Relaxed surfaces of InTaW8S12Se6 (P63/mmc)

Miller indices refer to the conventional cell with roughly a = 9.7 Å, c = 15.2 Å. A slab's termination, or an adsorbate's site, needn't be the most stable one. Unless it was free, the lattice is the bulk crystal's, which may come from another functional.

A (0001) slab (4 In, 48 S, 24 Se, 4 Ta and 32 W atoms), relaxed in r2SCAN+rVV10:
112
Lattice="9.6936 0 0 0 16.7898 0 0 0 30.1567" pbc="T T F"
In 0 0.012 7.568
Se 1.64 4.669 9.593
Se 8.053 4.669 9.593
Se 0 7.491 9.602
Se 3.214 13.034 9.591
Se 6.48 13.034 9.591
Se 4.847 15.883 9.582
S 0 1.915 9.7
S 3.247 1.886 9.713
S 6.447 1.886 9.713
S 4.847 4.671 9.729
S 3.221 7.462 9.72
S 6.473 7.462 9.72
S 1.609 10.259 9.737
S 4.847 10.269 9.718
S 8.085 10.259 9.737
S 0 13.031 9.72
S 1.65 15.837 9.697
S 8.044 15.837 9.697
Ta 0 0.004 11.249
W 3.221 0.045 11.258
W 6.473 0.045 11.258
W 1.645 2.776 11.265
W 4.847 2.808 11.272
W 8.049 2.776 11.265
W 0 5.596 11.284
W 3.264 5.602 11.278
W 6.429 5.602 11.278
W 1.633 8.422 11.284
Ta 4.847 8.396 11.276
W 8.06 8.422 11.284
W 0 11.189 11.285
W 3.216 11.163 11.278
W 6.477 11.163 11.278
W 1.577 13.981 11.264
W 4.847 13.997 11.272
W 8.117 13.981 11.264
S 0 1.892 12.803
S 3.241 1.874 12.82
S 6.453 1.874 12.82
S 4.847 4.656 12.83
S 3.205 7.447 12.837
S 6.488 7.447 12.837
S 1.609 10.266 12.836
S 4.847 10.295 12.835
S 8.085 10.266 12.836
S 0 13.054 12.826
S 1.638 15.85 12.799
S 8.056 15.85 12.799
Se 4.847 15.894 12.949
Se 1.639 4.647 12.963
Se 8.054 4.647 12.963
Se 0 7.486 12.971
Se 3.207 13.053 12.957
Se 6.486 13.053 12.957
In 4.847 8.4 15.057
In 0 16.785 15.099
Se 4.847 0.909 17.185
Se 3.208 3.747 17.193
Se 6.486 3.747 17.193
Se 0 9.291 17.207
Se 1.639 12.131 17.199
Se 8.054 12.131 17.199
S 1.642 0.948 17.32
S 8.052 0.948 17.32
S 0 3.739 17.327
S 1.606 6.521 17.336
S 8.087 6.521 17.336
S 4.847 12.13 17.331
S 0 14.89 17.322
S 3.238 14.918 17.321
S 6.456 14.918 17.321
S 4.847 6.503 17.354
S 3.209 9.335 17.357
S 6.485 9.335 17.357
Ta 0 -0.001 18.881
W 1.583 2.793 18.879
W 4.847 2.799 18.873
W 8.111 2.793 18.879
W 0 5.587 18.885
W 3.202 5.619 18.892
W 6.491 5.619 18.892
W 1.626 8.35 18.898
Ta 4.847 8.391 18.908
W 8.068 8.35 18.898
W 0 11.188 18.885
W 3.27 11.203 18.893
W 6.424 11.203 18.893
W 1.631 14.022 18.879
W 4.847 13.996 18.871
W 8.063 14.022 18.879
W 3.214 16.763 18.873
W 6.48 16.763 18.873
S 1.626 0.933 20.437
S 8.067 0.933 20.437
S 0 3.724 20.427
S 1.6 6.509 20.443
S 8.094 6.509 20.443
S 4.847 12.154 20.436
S 0 14.916 20.439
S 3.238 14.926 20.42
S 6.456 14.926 20.42
S 4.847 6.48 20.457
S 3.197 9.347 20.459
S 6.496 9.347 20.459
Se 4.847 0.904 20.555
Se 3.206 3.726 20.564
Se 6.487 3.726 20.564
Se 0 9.302 20.575
Se 1.633 12.15 20.566
Se 8.061 12.15 20.566
In 4.847 8.383 22.589

A (10-11) slab (8 In, 96 S, 48 Se, 8 Ta and 64 W atoms), relaxed in r2SCAN+rVV10 with the first 92 atoms held:
224
Lattice="18.0757 0 0 -5.1985 18.6773 0 0 0 29.6402" pbc="T T F"
S 9.231 5.934 11.938
S 8.37 9.027 11.938
S 6.632 15.273 11.938
S 5.771 18.365 11.938
W 8.81 0.749 11.978
S 10.085 2.807 11.959
W 7.931 3.91 11.978
W 7.059 6.996 12.001
W 6.211 10.088 11.978
S 7.486 12.146 11.959
W 5.331 13.249 11.978
W 4.46 16.334 12.001
S 1.071 1.964 12.336
S 0.21 5.09 12.312
S -0.668 8.21 12.336
S -1.528 11.303 12.336
S -2.389 14.428 12.312
S -3.267 17.549 12.336
Se 6.513 0.113 12.811
Se 5.635 3.268 12.811
Se 3.914 9.452 12.811
Se 3.035 12.607 12.811
S 4.886 6.391 12.875
S 2.287 15.73 12.875
W 16.976 1.382 13.196
Ta 16.097 4.48 13.227
W 15.249 7.588 13.196
Se 12.951 8.636 13.209
W 14.377 10.72 13.196
Ta 13.497 13.819 13.227
W 12.65 16.926 13.196
Se 10.352 17.974 13.209
S 14.788 2.411 13.31
S 13.907 5.576 13.31
S 12.189 11.749 13.31
S 11.308 14.915 13.31
Se 9.361 0.906 14.438
Se 8.483 4.061 14.438
W 6.187 5.113 14.445
S 7.51 7.121 14.374
W 5.339 8.158 14.445
Se 6.762 10.244 14.438
Se 5.884 13.399 14.438
W 3.588 14.451 14.445
S 4.91 16.46 14.374
W 2.74 17.496 14.445
W 7.059 1.965 14.453
W 4.46 11.303 14.453
Se 0.323 0.09 14.835
S -0.671 3.139 14.805
S -1.552 6.304 14.805
Se -2.276 9.429 14.835
S -3.27 12.478 14.805
S -4.151 15.643 14.805
In 1.24 5.376 15.065
In -1.359 14.715 15.065
Se 4.757 1.324 15.296
S 4.032 4.448 15.326
S 3.151 7.613 15.326
Se 2.157 10.663 15.296
S 1.433 13.787 15.326
S 0.552 16.952 15.326
Se 13.794 0.508 15.693
W 15.217 2.595 15.686
W 14.369 5.64 15.686
Se 12.073 6.692 15.693
W 13.497 8.788 15.678
Se 11.195 9.847 15.693
W 12.618 11.934 15.686
W 11.77 14.978 15.686
Se 9.474 16.03 15.693
W 10.898 18.126 15.678
S 13.046 3.631 15.757
S 10.447 12.97 15.757
S 6.649 5.176 16.82
S 5.768 8.342 16.82
S 4.05 14.515 16.82
S 3.169 17.68 16.82
W 6.179 0.032 16.935
Se 7.605 2.117 16.922
W 5.307 3.165 16.935
Ta 4.46 6.272 16.904
W 3.58 9.371 16.935
Se 5.005 11.455 16.922
W 2.708 12.503 16.935
Ta 1.86 15.611 16.904
Se 16.643 1.301 17.32
S 15.67 4.361 17.256
Se 14.921 7.485 17.32
Se 14.043 10.639 17.32
S 13.07 13.7 17.256
Se 12.322 16.823 17.32
S -2.201 18.23 6.343
Se 2.099 3.859 6.734
S 0.386 10.205 6.957
In 6.762 1.845 7.726
In 4.215 11.239 7.7
S 9.339 0.886 7.911
S 8.435 4.059 7.917
Se 7.457 7.106 7.926
S 6.767 10.232 7.907
S 5.881 13.413 7.906
Se 4.869 16.448 7.925
Se -1.417 6.336 8.194
Se -2.979 12.684 8.185
Se -4.231 15.705 8.171
Se 17.183 3.091 8.346
W -2.734 17.71 8.341
S 0.283 0.157 8.403
S -2.479 9.423 8.445
W 1.443 2.247 8.515
W 0.73 4.957 8.461
W -0.262 8.595 8.523
W -0.951 11.218 8.588
W -2.061 15.034 9.06
S 10.971 4.766 9.347
Se -0.524 16.869 9.259
S 11.864 1.599 9.364
S 9.278 10.938 9.378
S 8.395 14.107 9.374
Ta 9.667 2.692 9.513
Se 10.196 7.87 9.509
Ta 7.085 12.034 9.516
Se 7.602 17.21 9.515
W 8.775 5.793 9.594
W 7.924 8.916 9.598
W 6.192 15.138 9.598
W 5.319 18.255 9.597
Se 1.284 7.051 9.834
S 2.838 0.85 9.892
Se -0.342 13.318 9.94
Se 2.164 3.929 10.19
S 0.328 10.125 10.22
S 6.611 5.206 10.441
S 5.759 8.3 10.434
S 4.02 14.546 10.434
S 3.159 17.638 10.437
S 7.479 2.08 10.462
S 4.887 11.423 10.454
W 0.645 0.16 10.802
S 16.559 1.236 10.847
W -0.219 3.283 10.773
S 15.68 4.397 10.817
W -1.082 6.425 10.776
S 14.835 7.468 10.826
W -1.935 9.526 10.772
S 13.967 10.63 10.82
W -2.794 12.634 10.781
S 13.047 13.658 10.807
W -3.796 15.705 10.791
S 12.148 16.84 10.834
In 12.662 3.554 11.064
In 10.071 12.87 11.095
S 0.417 12.026 17.584
S 3.105 2.489 17.721
S 2.231 5.448 17.722
S -0.409 15.144 17.769
S -1.205 18.118 17.759
S 1.362 8.745 17.96
W 13.506 3.759 18.105
W 11.758 10.004 18.147
W 10.89 13.093 18.12
W 10.033 16.188 18.147
W 14.34 0.651 18.17
S 12.187 1.714 18.174
S 11.321 4.831 18.177
W 12.618 6.852 18.17
S 10.458 7.949 18.207
S 9.569 11.066 18.161
S 8.71 14.146 18.161
S 7.85 17.274 18.207
In 7.81 7.002 19.063
In 5.036 16.684 19.107
W 1.699 10.926 19.218
S 6.641 0.187 19.289
W 4.437 1.235 19.279
S 5.762 3.244 19.34
W 3.593 4.2 19.284
W 2.755 7.098 19.289
S 3.104 12.784 19.299
W 0.848 13.697 19.251
S 2.218 15.693 19.346
S 4.932 6.236 19.36
S 3.775 9.435 19.445
W 0.101 16.908 19.352
S 14.802 2.45 19.687
S 13.945 5.55 19.687
S 13.074 8.682 19.73
S 12.211 11.827 19.684
S 11.364 14.863 19.683
S 10.476 17.998 19.732
Se -1.658 13.284 19.906
S 2.147 0.453 20.004
Se 0.315 6.632 20.184
S -0.476 10.205 20.203
W 12.639 1.905 20.497
Se 10.341 2.88 20.507
W 11.81 4.898 20.5
W 10.05 11.26 20.451
W 9.222 14.229 20.452
Ta 10.858 8.275 20.594
W 1.478 8.844 20.643
S 8.645 9.235 20.552
S 6.97 15.233 20.55
Ta 8.366 17.201 20.589
W 2.653 2.599 21.205
Se 0.259 3.237 21.209
W -1.545 17.721 21.179
W 1.995 4.985 21.329
W 0.156 12.322 21.313
W -0.863 14.969 21.529
S 4.613 1.224 21.732
S 2.111 10.988 21.71
S 12.325 0.111 21.869
S 10.616 6.275 21.872
Se 3.08 7.318 21.895
Se 8.467 12.418 21.885
Se 0.706 16.845 21.861
Se -3.04 15.967 21.985
S 11.256 10.055 22.103
S 9.628 15.882 22.101
Se 13.18 3.667 22.167
Se 3.052 3.962 23.261
Se 0.026 13.618 23.363

A (0001) slab (2 In, 24 S, 12 Se, 2 Ta and 16 W atoms), relaxed in r2SCAN+rVV10 with the first 19 atoms held:
56
Lattice="9.6936 0 0 -4.8468 8.3949 0 0 0 28.0297" pbc="T T F"
In 0 0 12.951
Se -1.637 4.651 15.078
Se 1.637 4.651 15.078
Se 0 7.487 15.078
S 0 1.897 15.215
S 3.242 1.872 15.212
S 6.452 1.872 15.212
S 4.847 4.652 15.212
S -3.204 7.446 15.215
S 3.204 7.446 15.215
Ta 0 0 16.766
W 3.221 0.035 16.766
W 6.473 0.035 16.766
W 1.641 2.772 16.766
W 4.847 2.798 16.766
W 8.053 2.772 16.766
W 0 5.597 16.766
W 3.266 5.588 16.766
W 6.427 5.588 16.766
Se 4.847 0.908 7.69
Se 3.21 3.743 7.69
Se 6.484 3.743 7.69
S 1.628 0.94 7.81
S 8.066 0.94 7.81
S 0 3.743 7.827
S -1.605 6.523 7.827
S 1.605 6.523 7.827
S 4.847 6.515 7.81
Ta 0 0 9.357
W -1.581 2.802 9.371
W 1.581 2.802 9.371
W 4.847 2.798 9.378
W -3.211 5.625 9.371
W 0 5.597 9.384
W 3.211 5.625 9.371
W -1.63 8.363 9.371
W 1.63 8.363 9.371
S 1.651 0.953 10.919
S 8.042 0.953 10.919
S 0 3.74 10.929
S -1.608 6.525 10.929
S 1.608 6.525 10.929
S 4.847 6.488 10.919
Se 4.847 0.906 11.058
Se 3.208 3.744 11.058
Se 6.486 3.744 11.058
S 0 1.902 18.325
S 3.243 1.872 18.315
S 6.45 1.872 18.315
S 4.847 4.65 18.315
S -3.199 7.444 18.325
S 3.199 7.444 18.325
Se -1.638 4.651 18.447
Se 1.638 4.651 18.447
Se 0 7.488 18.447
In 0 0 20.437

A (10-10) slab (4 In, 48 S, 24 Se, 4 Ta and 32 W atoms), relaxed in r2SCAN+rVV10 with the first 76 atoms held:
112
Lattice="9.6936 0 0 0 15.2567 0 0 0 34.4881" pbc="T T F"
Se 0 9.755 12.139
S 3.204 9.892 12.098
S 6.49 9.892 12.098
S 3.204 12.993 12.098
S 6.49 12.993 12.098
Se 0 13.13 12.139
In 4.847 0 13.047
W 1.626 3.814 13.012
Ta 4.847 3.814 13.047
W 8.068 3.814 13.012
In 4.847 7.628 13.047
Ta 4.847 11.443 13.047
W 1.626 11.443 13.081
W 8.068 11.443 13.081
Se 0 2.127 13.954
S 3.204 2.264 13.995
S 6.49 2.264 13.995
S 3.204 5.364 13.995
S 6.49 5.364 13.995
Se 0 5.501 13.954
S 1.605 9.889 14.918
S 4.847 9.892 14.944
S 8.089 9.889 14.918
S 1.605 12.996 14.918
S 4.847 12.993 14.944
S 8.089 12.996 14.918
W 0 3.814 15.845
W 0 11.443 15.845
W 3.206 11.443 15.819
W 6.487 11.443 15.819
W 3.266 3.814 15.853
W 6.427 3.814 15.853
Se 1.637 2.127 16.79
Se 8.056 2.127 16.79
S 4.847 2.26 16.79
S 4.847 5.368 16.79
Se 1.637 5.501 16.79
Se 8.056 5.501 16.79
Se 3.209 9.755 17.698
Se 6.484 9.755 17.698
S 0 9.889 17.698
S 0 12.996 17.698
Se 3.209 13.13 17.698
Se 6.484 13.13 17.698
W 4.847 3.814 18.643
W 1.58 11.443 18.635
W 4.847 11.443 18.643
W 8.113 11.443 18.635
W 1.641 3.814 18.669
W 8.053 3.814 18.669
S 0 2.264 19.544
S 0 5.364 19.544
S 3.242 2.26 19.57
S 6.452 2.26 19.57
S 3.242 5.368 19.57
S 6.452 5.368 19.57
Se 4.847 9.755 20.534
S 1.643 9.892 20.493
S 8.051 9.892 20.493
S 1.643 12.993 20.493
S 8.051 12.993 20.493
Se 4.847 13.13 20.534
In 0 0 21.442
Ta 0 3.814 21.442
W 3.221 3.814 21.407
W 6.473 3.814 21.407
In 0 7.628 21.442
Ta 0 11.443 21.442
W 3.221 11.443 21.476
W 6.473 11.443 21.476
Se 4.847 2.127 22.349
Se 4.847 5.501 22.349
S 1.643 2.264 22.39
S 8.051 2.264 22.39
S 1.643 5.364 22.39
S 8.051 5.364 22.39
Se 6.432 2.46 6.387
Se 3.262 5.168 6.387
W 4.847 3.814 7.667
W 7.757 3.725 7.991
W 1.937 3.904 7.991
S 0 2.302 8.29
S 0 5.327 8.29
Se 3.41 1.931 8.402
Se 6.283 5.697 8.402
W 3.153 3.737 10.249
W 6.541 3.891 10.249
W 0 3.814 10.282
S 4.926 2.263 11.127
S 8.075 2.273 11.138
S 1.619 5.355 11.138
S 4.768 5.365 11.127
S 1.596 2.219 11.215
S 8.098 5.409 11.215
S 6.443 9.848 23.273
S 3.228 9.902 23.35
S 3.251 13.037 23.273
S 6.466 12.983 23.35
S 0.079 9.892 23.362
S 9.615 12.993 23.362
W 4.847 11.443 24.206
W 7.999 11.366 24.239
W 1.694 11.519 24.239
Se 8.257 9.559 26.086
Se 1.437 13.326 26.086
S 4.847 9.93 26.199
S 4.847 12.955 26.199
W 2.91 11.353 26.497
W 6.783 11.532 26.497
W 0 11.443 26.821
Se 1.585 10.088 28.101
Se 8.109 12.797 28.101

A (10-11) slab (8 In, 96 S, 48 Se, 8 Ta and 64 W atoms), relaxed in r2SCAN+rVV10 with the first 74 atoms held:
224
Lattice="18.0757 0 0 -5.1985 18.6773 0 0 0 29.61" pbc="T T F"
S 11.847 1.592 12.882
S 10.966 4.758 12.882
S 9.248 10.931 12.882
S 8.367 14.096 12.882
Ta 9.658 2.688 12.966
W 8.778 5.787 12.997
Se 10.204 7.871 12.984
W 7.906 8.919 12.997
Ta 7.059 12.027 12.966
W 6.179 15.125 12.997
Se 7.605 17.21 12.984
W 5.307 18.258 12.997
S 2.792 0.777 13.318
S 0.193 10.116 13.318
Se 2.044 3.9 13.382
Se 1.166 7.055 13.382
Se -0.555 13.239 13.382
Se -1.433 16.394 13.382
S 7.469 2.079 13.881
S 6.608 5.204 13.857
S 5.747 8.297 13.857
S 4.869 11.417 13.881
S 4.009 14.543 13.857
S 3.148 17.635 13.857
W 0.62 0.173 14.192
W -0.252 3.258 14.215
S 15.669 4.361 14.234
W -1.132 6.419 14.215
W -1.979 9.511 14.192
W -2.851 12.597 14.215
S 13.07 13.7 14.234
W -3.731 15.758 14.215
S 16.524 1.234 14.255
S 14.785 7.48 14.255
S 13.924 10.573 14.255
S 12.186 16.819 14.255
In 12.877 3.584 14.805
In 10.278 12.923 14.805
W 8.81 0.749 15.395
S 10.085 2.807 15.376
W 7.931 3.91 15.395
S 9.231 5.934 15.355
W 7.059 6.996 15.418
S 8.37 9.027 15.355
W 6.211 10.088 15.395
S 7.486 12.146 15.376
W 5.331 13.249 15.395
S 6.632 15.273 15.355
W 4.46 16.334 15.418
S 5.771 18.365 15.355
S 0.21 5.09 15.729
S -2.389 14.428 15.729
S 1.071 1.964 15.753
S -0.668 8.21 15.753
S -1.528 11.303 15.753
S -3.267 17.549 15.753
Se 6.513 0.113 16.228
Se 5.635 3.268 16.228
Se 3.914 9.452 16.228
Se 3.035 12.607 16.228
S 4.886 6.391 16.292
S 2.287 15.73 16.292
W 16.976 1.382 16.613
Ta 16.097 4.48 16.644
W 15.249 7.588 16.613
Se 12.951 8.636 16.626
W 14.377 10.72 16.613
Ta 13.497 13.819 16.644
W 12.65 16.926 16.613
Se 10.352 17.974 16.626
S 14.788 2.411 16.728
S 13.907 5.576 16.728
S 12.189 11.749 16.728
S 11.308 14.915 16.728
S 10.852 8.181 6.436
S 9.041 14.081 6.461
S 13.612 2.164 6.591
S 12.857 5.348 7.348
S 9.375 17.598 7.275
S 3.281 4.255 7.541
S 11.386 11.571 7.533
S 0.672 13.573 7.541
S -0.224 16.766 7.549
S 4.682 1.304 7.619
S 2.382 7.441 7.555
S 2.048 10.638 7.6
W 11.277 6.72 8.184
W 10.49 9.533 8.237
W 8.776 15.6 8.179
W 13.03 0.708 8.258
W 12.34 3.122 8.313
W 9.543 12.782 8.279
Se 9.12 5.858 8.795
Se 8.201 9.034 8.822
Se 6.487 15.224 8.805
Se 5.691 18.376 8.781
S 10.133 2.811 8.904
S 7.455 12.1 8.962
In 11.554 18.549 9.112
Se -0.024 5.032 9.189
Se -2.628 14.359 9.192
Ta 3.256 0.878 9.301
S 1.092 1.996 9.285
S -0.668 8.182 9.307
Ta 0.627 10.223 9.301
S -1.528 11.33 9.301
S -3.272 17.524 9.298
W 2.275 4.142 9.395
W 1.472 6.993 9.409
W -0.331 13.467 9.398
W -1.135 16.324 9.404
In 6.578 1.836 9.517
In 3.907 11.179 9.484
W 11.393 1.508 10.549
S 12.775 3.548 10.527
W 10.561 4.616 10.509
Se 12.016 6.741 10.5
W 9.645 7.737 10.515
W 8.808 10.843 10.526
S 10.124 12.904 10.516
W 7.911 13.921 10.517
Se 9.459 15.97 10.491
W 7.114 17.043 10.5
Se 13.791 0.505 10.558
Se 11.17 9.801 10.553
S 3.712 2.727 10.81
S 1.99 8.928 10.831
S 1.112 12.066 10.813
S -0.608 18.255 10.834
Se 3.055 5.887 10.966
Se 0.451 15.222 10.96
Se 4.789 16.427 11.337
S 9.215 0.866 11.394
S 8.365 4.027 11.378
Se 7.347 7.075 11.361
S 6.623 10.205 11.398
S 5.726 13.356 11.405
W 1.505 2.072 11.736
W -0.248 8.344 11.743
W -1.098 11.406 11.74
W -2.845 17.677 11.741
S 0.201 0.055 11.819
Se -0.801 3.101 11.752
W 0.61 5.202 11.758
Se -1.685 6.273 11.756
S -2.409 9.393 11.812
Se -3.399 12.434 11.755
W -1.991 14.54 11.759
Se -4.286 15.605 11.758
S 7.489 7.114 17.798
S 4.879 16.452 17.791
Se 9.366 0.902 17.852
W 7.071 1.967 17.851
Se 8.478 4.072 17.855
W 6.177 5.101 17.87
W 5.327 8.163 17.867
Se 6.765 10.234 17.854
W 4.469 11.305 17.852
Se 5.881 13.406 17.858
W 3.575 14.435 17.874
W 2.726 17.507 17.869
S -0.646 3.151 18.205
S -1.543 6.302 18.211
Se -2.268 9.432 18.249
S -3.286 12.48 18.232
S -4.136 15.641 18.216
Se 0.291 0.079 18.273
Se 2.024 10.62 18.644
Se 4.629 1.285 18.65
S 3.968 4.441 18.797
S 3.09 7.579 18.779
S 1.368 13.78 18.8
S 0.489 16.929 18.776
Se 13.696 0.537 19.119
W 15.244 2.586 19.093
S 13.032 3.603 19.094
W 14.348 5.664 19.084
Se 11.985 6.706 19.057
W 13.51 8.77 19.095
Se 11.14 9.766 19.11
W 12.595 11.891 19.101
S 10.38 12.959 19.083
W 11.762 14.999 19.061
Se 9.364 16.002 19.052
W 10.842 18.141 19.11
In 1.173 5.328 20.126
In -1.498 14.671 20.093
W 6.214 0.183 20.206
W 5.411 3.04 20.212
W 3.607 9.514 20.201
W 2.805 12.365 20.215
S 6.608 5.177 20.309
Ta 4.453 6.284 20.309
S 5.748 8.325 20.303
S 3.988 14.511 20.325
Ta 1.824 15.629 20.309
S 3.154 17.66 20.312
Se 7.708 2.148 20.418
Se 5.104 11.475 20.421
In 6.403 16.635 20.498
S 15.7 4.406 20.648
S 13.023 13.696 20.706
Se 16.669 1.283 20.805
Se 14.954 7.473 20.788
Se 14.035 10.649 20.815
Se 12.266 16.808 20.829
W 13.612 3.725 21.331
W 10.816 13.385 21.297
W 14.379 0.907 21.431
W 12.665 6.974 21.373
W 11.878 9.787 21.426
W 10.125 15.799 21.352
S 3.031 5.869 22.01
S 0.398 15.203 21.991
S 4.408 2.934 22.069
S 11.769 4.936 22.077
S 2.697 9.066 22.055
S 1.798 12.252 22.069
S 0.105 18.418 22.061
S 10.298 11.159 22.262
S 8.582 17.586 22.335
S 9.544 14.343 23.019
S 14.114 2.426 23.149
S 12.303 8.326 23.174

A (11-22) slab (6 In, 72 S, 36 Se, 6 Ta and 48 W atoms), relaxed in r2SCAN+rVV10 with the first 62 atoms held:
168
Lattice="16.7898 0 0 0 18.0757 0 0 0 27.1603" pbc="T T F"
W 2.807 8.81 11.49
W 8.36 8.786 11.528
W 14.018 8.778 11.541
W 0.035 17.824 11.528
W 5.588 17.848 11.49
W 11.167 17.816 11.541
Se 3.744 6.513 11.96
S 9.343 6.631 12.029
Se 4.651 15.551 11.96
S 15.841 15.669 12.029
S 14.918 6.608 12.059
S 10.267 15.646 12.059
In 8.395 3.839 12.202
In 0 12.877 12.202
S 1.872 1.071 12.344
S 6.523 10.109 12.344
S 7.446 1.047 12.374
Se 13.046 1.166 12.443
S 0.949 10.085 12.374
Se 12.139 10.204 12.443
W 5.623 7.939 12.862
W 11.202 7.906 12.913
W 16.755 7.931 12.875
W 13.983 16.944 12.913
W 2.772 16.976 12.862
W 8.43 16.969 12.875
Se 0.908 5.635 13.342
Se 7.487 14.673 13.342
S 12.138 5.747 13.414
S 6.498 5.75 13.416
S 1.897 14.788 13.416
S 13.046 14.785 13.414
S 10.267 0.193 13.726
S 15.841 0.21 13.692
S 9.343 9.248 13.692
S 14.918 9.231 13.726
Se 4.651 0.323 13.77
Se 3.744 9.361 13.77
W 2.798 7.059 14.247
Ta 8.395 7.059 14.247
W 13.992 7.059 14.247
Ta 0 16.097 14.247
W 5.597 16.097 14.247
W 11.193 16.097 14.247
Se 3.744 4.757 14.724
Se 4.651 13.794 14.724
S 9.343 4.869 14.802
S 14.918 4.886 14.768
S 10.267 13.924 14.768
S 15.841 13.907 14.802
S 6.498 8.367 15.078
S 12.138 8.37 15.08
S 1.897 17.405 15.078
S 13.046 17.408 15.08
Se 0.908 8.483 15.152
Se 7.487 17.521 15.152
W 5.623 6.179 15.632
W 11.202 6.211 15.581
W 16.755 6.187 15.619
W 2.772 15.217 15.632
W 8.43 15.225 15.619
W 13.983 15.249 15.581
Se 5.109 3.007 6.911
Se 3.286 12.045 6.911
S 15.969 2.61 7.341
S 9.216 11.648 7.341
S 10.26 2.572 7.378
S 14.925 11.61 7.378
Se 13.105 0.215 7.784
Se 12.08 9.252 7.784
S 1.985 0.179 7.893
S 7.3 0.437 7.895
W 3.113 2.186 7.91
In 0.334 6.901 7.942
S 6.41 9.217 7.893
S 1.095 9.474 7.895
W 5.282 11.224 7.91
In 8.061 15.939 7.942
W 0.231 1.547 8.846
W 11.432 1.574 8.829
W 8.164 10.585 8.846
W 13.752 10.612 8.829
W 5.326 1.518 8.969
W 3.069 10.556 8.969
Se 9.267 8.333 9.176
Se 15.917 17.371 9.176
S 3.74 8.343 9.305
S 14.941 8.481 9.264
S 4.655 17.381 9.305
S 10.244 17.519 9.264
S 7.305 2.912 9.71
Se 13.098 3.062 9.693
S 1.089 11.95 9.71
Se 12.086 12.1 9.693
S 1.98 2.928 9.763
S 6.414 11.966 9.763
Ta 8.285 0.704 10.123
Ta 0.11 9.742 10.123
W 2.822 0.59 10.24
W 14.036 0.661 10.172
W 5.573 9.627 10.24
W 11.149 9.699 10.172
Se 12.123 7.4 10.605
Se 13.061 16.438 10.605
S 0.939 7.501 10.688
S 6.535 7.466 10.691
S 1.86 16.504 10.691
S 7.456 16.539 10.688
S 10.246 1.945 10.951
Se 15.917 2.101 11.046
S 14.939 10.983 10.951
Se 9.268 11.139 11.046
S 4.624 1.97 11.123
S 3.771 11.008 11.123
S 6.55 3.977 16.045
S 1.844 13.015 16.045
Se 12.147 3.864 16.143
S 0.995 4.031 16.099
Se 13.038 12.902 16.143
S 7.4 13.069 16.099
S 9.355 7.495 16.457
S 14.904 7.479 16.45
Se 3.751 7.63 16.528
S 10.281 16.517 16.45
S 15.83 16.533 16.457
Se 4.644 16.668 16.528
W 8.341 5.335 16.928
W 0.053 14.373 16.928
In 0.266 1.215 17.004
W 2.845 5.346 16.989
W 14.087 5.29 16.981
In 8.129 10.253 17.004
W 11.097 14.328 16.981
W 5.55 14.384 16.989
S 3.823 2.922 17.418
Se 9.198 2.864 17.426
Se 15.986 11.902 17.426
S 4.571 11.96 17.418
S 15.075 3.063 17.477
S 10.11 12.101 17.477
S 0.968 6.662 17.789
S 6.547 6.667 17.814
S 1.848 15.705 17.814
S 7.426 15.699 17.789
Se 12.144 6.631 17.945
Se 13.04 15.668 17.945
W 5.818 4.477 18.202
W 2.577 13.514 18.202
W 11 4.403 18.328
Ta 0.078 4.477 18.308
W 14.185 13.441 18.328
Ta 8.317 13.515 18.308
W 2.786 3.757 19.235
S 15.032 5.685 19.169
S 3.872 5.758 19.203
W 5.609 12.795 19.235
S 10.153 14.723 19.169
S 4.523 14.795 19.203
W 7.896 3.774 19.29
W 0.499 12.812 19.29
Se 9.201 5.847 19.383
Se 15.983 14.885 19.383
Se 12.131 3.331 19.938
Se 13.053 12.369 19.938
S 5.975 3.126 20.262
S 2.419 12.164 20.262
S 0.905 3.68 20.459
S 7.49 12.718 20.459
